Relaxed surfaces of MoMg3N4 (P-1)

Miller indices refer to the conventional cell with roughly a = 5.3 Å, b = 6.2 Å, c = 5.3 Å, alpha = 88.0°, beta = 108.3°, gamma = 88.0°. A slab's termination, or an adsorbate's site, needn't be the most stable one. Unless it was free, the lattice is the bulk crystal's, which may come from another functional.

A (10-1) slab (18 Mg, 6 Mo and 24 N atoms), relaxed in r2SCAN:
48
Lattice="6.1507 0 0 -0.2059 6.1453 0 0 0 25.6182" pbc="T T F"
N 0.551 2.082 7.182
N 3.896 5.554 7.198
Mg 2.221 3.726 7.29
Mg 5.262 3.908 7.345
Mg 2.23 0.742 7.355
N 3.79 2.302 7.37
N 0.712 5.243 7.505
Mo 5.131 1.015 7.554
N 5.297 0.855 9.417
Mo 0.827 5.163 9.364
N 2.161 3.857 9.513
Mg 3.724 5.404 9.495
N 2.144 0.644 9.567
Mg 0.695 2.253 9.597
Mg 3.739 2.402 9.615
N 5.363 3.985 9.607
N 0.515 5.278 11.648
Mg 2.323 0.715 11.652
Mg 5.364 0.851 11.695
N 3.926 2.463 11.681
N 3.736 5.377 11.745
Mg 2.166 3.853 11.771
N 0.741 2.283 11.859
Mo 5.081 4.083 11.874
Mo 0.904 2.137 13.744
Mg 3.819 2.367 13.847
N 5.244 3.937 13.759
N 2.249 0.844 13.873
N 2.059 3.757 13.937
Mg 0.621 5.369 13.923
N 5.47 0.942 13.97
Mg 3.662 5.505 13.966
N 0.622 2.235 16.011
Mg 2.245 3.819 16.003
Mg 5.29 3.967 16.021
Mg 2.261 0.816 16.123
N 3.824 2.363 16.105
N 3.841 5.577 16.051
N 0.687 5.365 16.201
Mo 5.158 1.057 16.254
N 5.273 0.977 18.113
Mo 0.854 5.206 18.065
N 2.195 3.919 18.249
Mg 0.723 2.313 18.273
Mg 3.764 2.495 18.328
Mg 3.755 5.479 18.264
N 2.089 0.667 18.42
N 5.434 4.138 18.436

A (1-21) slab (30 Mg, 10 Mo and 40 N atoms), relaxed in r2SCAN:
80
Lattice="8.692 0 0 0.0238 8.8414 0 0 0 23.4987" pbc="T T F"
N 2.912 7.825 7.238
Mg 3.412 5.616 7.347
Mg 5.652 7.701 7.339
N 7.858 7.988 7.316
Mg 3.185 1.12 7.4
N 7.623 3.159 7.438
Mg 5.443 3.406 7.445
Mg 7.526 5.424 7.421
N 1.013 5.646 7.447
N 5.488 5.608 7.358
N 0.989 1.198 7.466
N 5.53 1.106 7.611
N 3.211 3.317 7.642
Mg 1.114 3.419 7.565
Mo 1.106 7.494 7.639
Mo 7.853 1.272 7.697
Mo 5.213 0.88 9.528
N 7.671 1.117 9.522
Mg 5.517 5.617 9.531
N 1.133 7.714 9.518
N 3.374 1.017 9.571
Mg 1.228 1.125 9.618
N 5.293 3.306 9.604
Mg 7.595 3.37 9.639
Mo 3.403 3.628 9.554
N 3.315 5.482 9.615
Mg 7.652 7.741 9.567
N 5.466 7.845 9.566
N 1.226 3.34 9.742
Mg 1.074 5.478 9.675
Mg 3.263 7.645 9.665
N 7.606 5.514 9.777
N 5.511 1.128 11.555
N 3.193 3.304 11.61
Mg 7.592 1.067 11.715
Mg 5.477 3.299 11.691
N 7.825 3.281 11.711
Mo 7.756 5.796 11.709
Mg 5.441 7.733 11.74
N 7.669 7.672 11.745
Mg 3.355 1.106 11.758
N 1.127 1.166 11.754
Mo 1.04 3.043 11.789
Mg 3.32 5.539 11.808
N 0.971 5.557 11.788
Mg 1.204 7.771 11.783
N 5.604 5.535 11.889
N 3.285 7.71 11.944
N 1.191 3.325 13.722
Mg 5.533 1.194 13.834
Mg 7.722 3.361 13.823
N 7.57 5.498 13.757
N 3.33 0.994 13.933
Mg 1.144 1.098 13.931
N 5.481 3.356 13.884
Mo 5.393 5.21 13.945
Mg 1.202 5.469 13.86
N 3.503 5.532 13.895
Mg 7.568 7.713 13.881
N 5.422 7.821 13.927
N 7.663 1.125 13.981
Mg 3.279 3.221 13.968
N 1.126 7.721 13.977
Mo 3.583 7.958 13.97
Mo 0.943 7.567 15.802
Mo 7.69 1.344 15.859
Mg 7.683 5.419 15.933
N 5.585 5.522 15.857
N 3.267 7.733 15.888
N 7.807 7.64 16.032
N 3.308 3.23 16.141
N 7.784 3.193 16.051
Mg 1.27 3.415 16.077
Mg 3.354 5.433 16.054
N 1.173 5.679 16.061
Mg 5.612 7.719 16.099
N 0.938 0.851 16.182
Mg 3.145 1.137 16.16
Mg 5.384 3.222 16.152
N 5.885 1.014 16.26
